Relaxed structures: amorphous Si71Al23B6 oxynitride with 30% N

A learned potential made each cell by melting and quenching, and DFT then relaxed it at 0 K.

A cell of the glass, with its volume free (Al9B2N19O44Si28), relaxed in r2SCAN+rVV10:
102
Lattice="10.8094 0 0 0 10.8094 0 0 0 10.8094" pbc="T T T"
N 4.1 2.484 0.072
Si 7.987 5.716 0.253
O 7.996 9.889 0.355
Si 10.608 6.931 0.453
Si 1.056 1.51 0.659
O 9.551 5.743 0.668
N 10.743 0.187 0.811
N 7.369 4.197 0.822
O 0.569 2.964 1.03
O 1.211 6.372 0.966
N 7.436 7.291 1.023
Si 5.744 7.283 1.109
N 10.041 8.362 1.275
O 4.913 0.528 1.382
Si 8.341 8.723 1.417
O 2.348 1.055 1.557
Si 3.765 1.817 1.609
O 1.931 9.116 1.563
Si 0.341 9.611 1.645
O 4.894 8.655 1.737
O 5.348 6.096 2.102
Si 3.241 8.502 2.317
Si 7.789 3.769 2.453
Si 1.537 6.152 2.536
Al 5.976 10.175 2.499
Al 0.256 3.417 2.671
O 2.972 6.958 2.658
O 9.356 3.748 2.813
N 7.724 9.508 2.828
O 7.094 2.339 2.969
O 3.882 2.561 3.006
O 1.44 4.659 3.049
O 0.407 7.055 3.303
O 0.001 10.07 3.252
O 0.699 1.977 3.605
O 3.509 9.349 3.649
N 7.179 4.946 3.746
Si 5.615 5.783 3.686
O 5.607 0.297 3.884
O 4.385 4.841 4.113
Al 9.062 9.749 4.05
Si 0.541 0.56 4.251
Si 6.395 1.62 4.282
Si 4.105 3.31 4.433
O 5.527 7.034 4.657
O 9.772 0.6 4.916
Si 0.194 7.393 4.868
O 5.461 2.679 5.059
N 9.563 8.304 5.073
Si 2.782 9.242 5.085
Si 8.064 4.809 5.171
O 1.769 7.917 5.188
N 1.731 10.575 5.183
O 7.477 1.178 5.414
O 8.809 3.413 5.432
O 2.968 3.178 5.526
O 0.036 5.967 5.616
Si 8.907 1.799 5.779
O 7.037 8.655 6.053
Si 8.382 7.802 6.207
Al 5.451 7.893 6.17
N 8.078 5.987 6.35
N 3.81 8.804 6.387
B 1.747 0.348 6.504
O 1.18 1.589 6.499
Si 2.115 2.883 6.865
O 0.84 3.827 6.902
Si 0.633 5.379 7.024
Al 2.298 7.677 7.15
O 9.396 1.694 7.264
O 2.118 5.966 7.269
O 0.621 8.123 7.297
N 2.312 10.681 7.664
O 5.506 7.149 7.842
N 8.864 7.804 7.877
Si 8.709 6.03 8.048
O 10.181 5.388 8.066
Al 3.674 9.612 8.201
N 3.05 2.625 8.294
B 8.892 1.937 8.536
Si 10.419 8.243 8.508
O 3.124 7.992 8.758
Si 2.583 1.03 8.891
O 8.325 3.093 8.883
Al 6.788 7.704 9.035
O 6.81 9.482 9.046
O 5.619 3.626 9.065
Al 4.202 6.624 9.081
O 10.696 9.644 9.184
N 9.005 0.766 9.4
Si 4.053 3.556 9.43
N 7.704 6.044 9.404
N 3.951 0.094 9.506
O 3.576 5.095 9.569
O 10.778 7.228 9.706
N 1.132 1.25 9.766
Si 7.571 10.723 9.844
Si 10.537 0.24 9.887
Al 6.978 3.1 10.034
N 6.571 1.237 10.168
O 5.306 7.245 10.356
Si 4.97 0.988 10.478

A cell of the glass, with its volume free (Al9B2N19O44Si28), relaxed in r2SCAN+rVV10:
102
Lattice="10.6567 0 0 0 10.6567 0 0 0 10.6567" pbc="T T T"
O 0.393 3.648 0.164
B 4.203 3.384 0.451
O 3.918 2.08 0.707
N 0.698 9.141 0.789
O 8.369 4.794 0.886
O 2.124 6.181 0.926
Si 10.349 7.892 0.938
B 8.437 9.538 0.949
O 4.987 10.393 1.251
Si 1.649 10.499 1.251
Al 3.775 6.112 1.432
N 0.544 1.145 1.486
O 6.831 2.675 1.455
Si 0.409 2.848 1.523
N 8.314 0.142 1.585
Al 6.512 0.977 1.597
N 4.041 4.28 1.569
N 8.959 8.317 1.719
Si 7.888 3.696 1.995
O 9.433 2.702 2.155
Si 9.691 0.857 2.3
O 4.323 7.718 2.261
Si 4.278 9.476 2.407
O 2.727 10.02 2.441
O 1.413 3.605 2.507
O 6.845 7.196 2.509
Si 2.963 3.991 2.848
Si 8.331 7.478 3.094
O 7.258 4.549 3.223
O 6.148 1.077 3.336
O 3.085 5.616 3.345
Si 5.594 7.59 3.493
O 9.411 6.357 3.555
N 5.399 9.283 3.705
N 10.136 0.382 3.818
O 3.155 3.096 4.214
Si 6.118 0.01 4.507
O 1.046 6.558 4.543
Si 6.484 4.899 4.616
O 8.001 8.138 4.553
O 8.356 2.695 4.66
Si 2.619 6.376 4.732
N 5.661 6.379 4.666
Al 8.899 1.135 5.019
Si 10.224 6.081 4.99
O 5.385 3.818 5.109
Si 0.363 10.574 5.195
O 10.173 4.483 5.299
N 3.483 7.71 5.271
N 7.626 10.552 5.337
O 1.903 10.089 5.373
Si 3.851 3.657 5.571
O 10.125 9.198 5.619
O 5.1 0.307 5.782
Si 8.765 3.793 5.755
O 7.623 4.936 5.79
O 2.958 5.163 5.836
Si 8.404 9.142 5.754
N 10.379 1.065 6.241
Si 2.637 8.853 6.199
Al 4.993 7.057 6.265
O 9.784 6.8 6.352
O 5.964 8.482 6.588
O 1.554 7.963 6.942
Si 5.282 9.905 6.998
O 8.867 2.999 7.171
N 3.621 3.302 7.184
Al 10.527 8.173 7.156
O 8.59 8.905 7.423
O 3.727 9.411 7.35
Si 9.952 1.858 7.605
Al 3.013 4.98 7.733
O 6.191 2.547 7.876
N 4.537 6.204 7.995
O 6.433 10.434 8.09
Si 4.648 2.619 8.344
O 8.914 0.785 8.515
O 0.405 2.643 8.467
N 0.063 9.274 8.741
O 4.2 1.142 8.778
Si 9.122 9.759 8.78
Al 7.264 1.724 8.937
N 1.601 5.165 8.922
O 9.565 4.872 9.088
Si 0.327 4.076 9.256
Al 4.121 7.649 9.263
Si 5.31 5.332 9.382
O 6.933 5.324 9.364
N 2.351 7.834 9.536
Si 6.491 9.861 9.641
N 4.589 3.799 9.706
O 5.21 8.929 9.725
O 8.134 2.896 9.818
Si 1.451 9.241 9.79
Si 8.222 4.478 9.923
Si 1.572 6.431 10.1
N 8.08 9.341 10.115
O 6.421 0.737 10.302
Al 4.022 0.632 10.423
N 2.392 10.532 10.383
O 4.712 6.402 10.522
O 10.604 6.755 10.527

A cell of the glass, with its volume free (Al9B3N18O43Si26), relaxed in r2SCAN+rVV10:
99
Lattice="10.6127 0 0 0 10.6127 0 0 0 10.6127" pbc="T T T"
O 4.567 7.833 0.087
Si 0.029 10.331 0.075
N 3.051 2.315 0.211
O 6.152 3.715 0.171
O 3.341 5.102 0.182
Si 10.158 4.79 0.329
Si 2.413 3.857 0.388
O 6.575 6.292 0.44
O 3.346 10.448 0.449
Si 6.242 2.123 0.537
O 0.957 9.064 0.519
Si 7.203 4.829 0.645
O 10.509 6.426 0.577
Si 6.096 7.832 0.595
Al 2.909 8.679 0.657
O 7.796 1.853 0.903
N 10.172 0.876 1.192
O 9.989 3.6 1.447
Al 3.722 1.318 1.648
O 8.974 7.902 1.656
O 5.398 1.663 1.804
O 1.889 4.013 1.91
B 9.736 6.801 1.858
Si 8.711 1.094 2.006
O 6.324 8.238 2.137
O 7.478 4.368 2.245
O 3.009 8.162 2.275
O 8.064 10.275 2.325
Si 7.818 8.7 2.534
O 4.341 4.176 2.921
N 9.865 5.91 2.908
Al 9.201 4.133 3.02
O 2.927 1.293 3.119
Si 2.801 4.571 3.17
O 8.717 2.12 3.393
Al 6.005 4.118 3.402
B 3.068 7.412 3.384
N 2.327 6.152 3.533
O 6.282 5.68 4.108
Al 0.612 6.089 4.115
O 7.991 8.363 4.071
O 2.15 3.631 4.363
Si 2.476 2.004 4.48
O 3.783 7.886 4.486
N 6.438 2.837 4.704
O 9.863 4.173 4.834
O 7.424 0.279 4.874
N 0.943 1.362 4.872
Si 7.809 1.857 4.921
O 1.744 9.343 5.005
O 9.808 9.843 5.048
Si 8.24 9.529 5.159
Si 0.631 10.428 5.449
N 3.719 1.954 5.666
Si 6.394 5.639 5.68
Si 3.062 8.656 5.695
Al 10.603 2.64 5.754
N 0.218 6.384 5.857
Si 5.254 2.8 6
N 8.879 2.133 6.243
Si 9.541 5.317 6.166
N 8.019 6.006 6.215
O 4.002 9.808 6.331
N 5.34 4.482 6.477
O 7.706 8.841 6.482
Si 4.053 0.739 6.849
N 5.775 6.828 6.807
O 2.49 7.651 6.85
N 5.584 1.431 7.1
Si 7.368 7.377 7.096
O 0.633 10.503 7.1
Si 1.17 6.778 7.211
N 1.048 2.623 7.376
B 5.074 5.645 7.381
N 9.74 4.369 7.603
Si 8.835 2.856 7.817
O 1.685 5.339 7.868
Si 1.317 1.061 7.972
N 3.027 0.778 8.244
Si 0.741 4.061 8.203
O 7.294 2.821 8.32
O 0.219 7.436 8.349
Si 6.587 1.347 8.427
O 7.547 0.009 8.499
O 4.442 5.679 8.529
O 7.899 7.758 8.598
O 9.514 2.202 9.132
Si 7.974 9.255 9.268
N 1.018 0.798 9.7
O 5.771 1.3 9.838
Al 3.724 6.445 9.838
O 9.507 9.462 9.845
Si 2.787 0.93 9.916
N 0.796 3.955 10.023
O 2.343 7.512 9.982
Al 0.604 7.683 9.997
O 8.615 4.895 10.432
O 6.921 9.021 10.476
Al 10.486 2.235 10.57

A cell of the glass, with its volume free (Al9B2N19O44Si28), relaxed in r2SCAN+rVV10:
102
Lattice="11.106 0 0 0 11.106 0 0 0 11.106" pbc="T T T"
O 7.897 8.601 0.038
Al 9.485 9.311 0.095
N 9.652 0.11 0.237
N 10.224 5.297 0.433
O 7.908 2.973 0.736
O 3.116 0.01 0.9
O 5.491 7.491 0.896
N 10.805 2.641 1.157
O 10.613 8.578 1.305
Si 1.817 0.857 1.387
Al 0.945 7.17 1.365
Si 10.175 1.032 1.626
Si 10.829 4.36 1.728
N 1.142 5.377 2.039
N 0.446 0.045 2.132
Si 8.388 3.029 2.309
O 2.163 2.069 2.361
Si 5.219 7.05 2.439
N 1.673 8.506 2.518
Si 0.292 9.465 2.531
O 6.056 5.697 2.642
N 8.806 1.378 2.662
O 9.588 4.055 2.74
N 3.607 6.856 3.057
O 7.132 3.53 3.162
Si 2.498 5.462 3.152
O 6.496 10.79 3.238
O 5.979 8.186 3.307
O 3.249 4.045 3.424
Si 7.765 0.556 3.748
Si 2.489 2.659 3.835
Si 6.928 5.011 3.792
Si 2.861 8.378 3.761
O 10.541 9.223 3.863
Si 5.645 9.577 4.009
O 8.363 5.671 4.114
N 3.94 9.727 4.141
O 1.678 5.627 4.528
O 3.334 1.584 4.609
O 8.721 10.711 4.683
O 7.213 1.669 4.822
O 1.139 2.948 4.773
Si 9.513 9.173 5.134
O 6.088 4.995 5.203
Al 3.601 0.07 5.314
N 2.113 8.14 5.335
N 8.546 7.917 5.379
Si 8.957 6.364 5.487
O 6.318 9.559 5.516
Si 1.353 6.687 5.634
O 10.739 6.369 5.893
O 10.26 1.746 6.068
Al 9.348 0.333 6.246
B 7.157 1.883 6.159
Si 0.492 2.61 6.226
O 4.951 0.455 6.353
N 10.128 9.873 6.535
Si 6.807 4.67 6.612
O 2.407 10.681 6.631
N 8.419 5.216 6.688
Si 6.196 10.641 6.682
O 6.854 3.027 6.785
N 7.593 0.707 6.966
Al 2.53 8.878 6.967
O 10.942 3.882 7.095
O 1.781 6.142 7.117
O 1.663 2.013 7.207
Al 0.205 5.598 7.453
O 4.031 8.829 7.828
Si 1.924 0.566 7.906
Al 9.318 4.24 7.944
O 5.974 5.176 7.936
O 1.168 8.552 8.135
Al 10.736 9.74 8.155
N 6.372 10.161 8.308
O 0.553 0.042 8.506
Si 7.491 0.263 8.675
Si 5.13 9.159 8.949
N 10.305 5.609 8.95
O 9.082 11.038 9.008
O 3.028 0.438 9.1
N 8.136 3.897 9.314
Si 6.582 4.902 9.41
O 5.85 7.844 9.481
O 10.254 1.934 9.719
O 7.092 1.323 9.823
Si 1.033 8.33 9.779
O 10.521 8.877 9.752
B 9.713 0.693 10.068
O 5.847 3.665 10.225
O 0.992 3.939 10.153
Al 8.922 5.382 10.318
Si 0.297 5.455 10.302
O 4.556 9.889 10.278
Si 7.261 2.831 10.381
N 7.27 6.046 10.444
O 1.942 9.463 10.463
Si 3.124 10.589 10.454
N 1.206 6.878 10.597
Si 0.352 2.538 10.695
Si 6.664 7.569 10.861
O 1.457 1.394 10.958

A cell of the glass, with its volume free (Al9B2N19O44Si28), relaxed in r2SCAN+rVV10:
102
Lattice="11.0196 0 0 0 11.0196 0 0 0 11.0196" pbc="T T T"
O 3.673 6.288 0.15
O 3.325 1.196 0.265
O 8.75 7.332 0.516
O 4.755 8.594 0.453
Si 3.399 4.852 0.786
O 6.777 10.129 0.759
Si 7.204 6.536 0.866
Si 0.671 5.937 1.022
O 7.672 5.079 1.156
N 0.61 7.633 1.334
O 2.614 9.85 1.478
Si 2.766 0.455 1.576
O 10.791 3.245 1.65
Al 9.034 4.094 1.597
Si 5.852 9.044 1.561
O 4.493 4.312 1.785
O 1.962 5.234 1.81
O 10.193 5.725 1.837
N 1.217 0.954 1.931
Si 9.95 7.475 1.936
N 6.562 7.539 2.085
Si 1.649 8.744 2.241
O 9.275 8.944 2.28
Si 0.545 2.304 2.753
B 0.464 0.177 2.886
O 3.679 1.009 2.938
N 5.161 9.759 2.929
O 8.379 3.401 3.042
N 0.59 9.799 3.14
N 2.756 7.929 3.317
Al 4.998 4.59 3.388
O 10.679 1.12 3.575
N 1.694 3.151 3.607
Al 1.756 4.925 3.731
O 10.334 7.461 3.702
Si 10.125 9.162 3.684
N 6.545 5.364 3.837
Si 6.419 7.041 3.759
Al 5.01 0.211 3.919
O 3.464 5.494 3.919
B 3.612 6.867 3.878
Si 4.079 8.908 3.905
Al 3.113 2.242 4.171
O 4.768 3.064 4.246
Si 7.891 4.334 4.277
N 4.833 7.458 4.379
O 7.538 7.897 4.504
O 9.151 5.159 4.77
O 3.601 10.134 4.934
N 6.173 0.935 5.061
N 9.49 9.734 5.061
N 0.904 5.638 5.163
Al 10.219 6.397 5.194
Si 5.881 2.569 5.452
N 7.295 3.443 5.61
Si 8.324 8.657 5.701
N 3.122 1.523 5.847
O 1.048 10.771 6.118
Si 2.642 10.947 6.189
Si 7.089 0.208 6.398
O 7.166 9.583 6.395
Al 10.204 10.845 6.351
O 8.6 0.772 6.527
N 9.251 7.439 6.466
Si 1.667 5.29 6.609
O 5.07 3.081 6.8
O 2.582 3.951 6.822
O 2.726 6.539 6.935
Si 3.508 2.645 7.089
Al 7.633 3.883 7.314
O 3.471 10.471 7.549
O 5.95 0.597 7.553
O 0.583 5.186 7.832
O 7.949 5.457 7.814
Si 8.735 6.839 7.947
O 10.175 10.286 7.994
Si 4.569 0.388 8.385
Si 3.029 7.195 8.359
N 3.594 1.868 8.642
O 7.91 2.819 8.599
N 4.448 7.66 8.879
O 7.932 7.936 8.935
N 10.018 6.842 9.14
Si 0.447 6.046 9.202
O 1.68 7.144 9.226
O 7.729 10.545 9.299
Si 9.368 10.626 9.307
O 5.143 10.893 9.817
O 9.604 1.126 9.866
Si 8.381 2.225 9.991
Si 9.154 7.984 10.025
O 1.185 2.282 10.082
Si 2.8 2.251 10.131
O 9.764 9.432 10.379
Si 6.655 11.016 10.418
Si 4.772 7.326 10.463
N 0.558 5.097 10.603
O 6.244 6.614 10.607
O 3.183 3.762 10.652
O 7.119 1.541 10.777
Al 0.03 3.304 10.839
O 9.216 3.356 10.873

A cell of the glass, with its volume free (Al8B3N19O44Si28), relaxed in r2SCAN+rVV10:
102
Lattice="10.924 0 0 0 10.924 0 0 0 10.924" pbc="T T T"
N 2.095 1.355 0.231
Si 0.082 3.846 0.204
Si 0.136 8.742 0.387
O 7.884 3.521 0.51
Si 8.604 2.052 0.632
N 10.373 2.24 0.593
O 3.629 3.531 0.695
Si 6.297 6.831 0.686
Si 3.635 1.862 0.792
O 7.76 6.119 0.92
O 8.205 9.754 0.928
Si 0.652 1.051 1.03
Si 4.159 5.01 0.985
Si 1.307 6.241 1.054
N 0.067 10.302 1.11
N 2.989 6.292 1.287
O 0.542 7.626 1.51
N 0.522 4.786 1.635
N 5.394 7.78 1.854
N 8.088 1.317 2.055
O 6.083 10.188 2.055
Si 7.647 10.64 2.18
O 3.941 1.358 2.27
B 0.194 10.437 2.536
N 4.824 5.334 2.567
Si 4.027 6.847 2.556
B 5.627 9.024 2.595
O 0.882 0.829 2.727
O 9.235 3.72 3.114
Si 10.543 4.664 3.178
N 6.067 3.063 3.311
Al 7.85 2.624 3.418
Si 4.739 2.008 3.534
O 8.224 9.961 3.531
O 10.245 6.094 3.847
O 3.18 7.397 3.793
N 0.04 9.789 3.754
Si 5.033 4.277 3.863
O 5.284 9.041 3.935
O 2.973 10.179 4.107
N 3.701 3.191 4.225
O 5.233 0.725 4.362
O 0.609 4.024 4.409
Al 1.439 10.847 4.396
Si 9.472 9.723 4.552
Si 4.467 10.267 4.62
O 7.878 1.937 5.028
Al 2.315 3.923 5.077
O 5.23 5.122 5.222
Si 2.497 7.104 5.264
Al 10.359 6.939 5.382
N 9.131 8.295 5.406
O 2.563 5.545 5.524
O 1.022 7.665 5.485
O 9.57 0.005 5.636
O 6.472 7.284 5.719
N 1.686 0.754 6.016
Si 8.897 1.407 6.107
Al 10.746 4.194 6.118
Si 7.714 8.192 6.222
O 3.469 7.882 6.341
O 4.511 10.338 6.281
N 10.145 2.506 6.355
Si 6.044 5.831 6.364
O 7.432 4.993 6.581
O 7.051 9.625 6.622
Si 0.707 1.949 6.743
O 1.505 3.408 6.661
N 9.974 5.68 6.826
Si 5.72 10.195 7.332
Si 2.368 0.412 7.537
O 8.465 1.125 7.642
Si 8.485 5.659 7.646
O 7.946 7.391 7.739
Si 3.452 8.439 7.827
N 5.426 6.081 7.955
O 2.66 9.853 8.028
O 5.1 8.817 8.207
O 0.962 1.208 8.284
N 6.045 0.51 8.373
O 3.295 1.545 8.382
Al 6.326 7.516 8.641
Si 7.683 0.511 8.87
O 5.397 3.462 8.908
O 2.844 7.414 8.896
Al 4.98 1.798 9.063
Si 5.881 4.952 9.169
N 7.669 5.218 9.199
O 8.079 9.858 9.161
Al 1.874 2.157 9.53
B 1.791 7.479 9.777
O 1.163 3.655 9.933
O 8.07 1.284 10.217
O 1.3 8.713 10.156
O 1.265 6.34 10.318
O 6.873 7.942 10.341
O 9.87 4.836 10.503
O 9.692 8.244 10.519
Si 8.262 8.976 10.49
O 4.76 1.385 10.704
Si 8.298 4.945 10.783
N 5.358 5.623 10.754
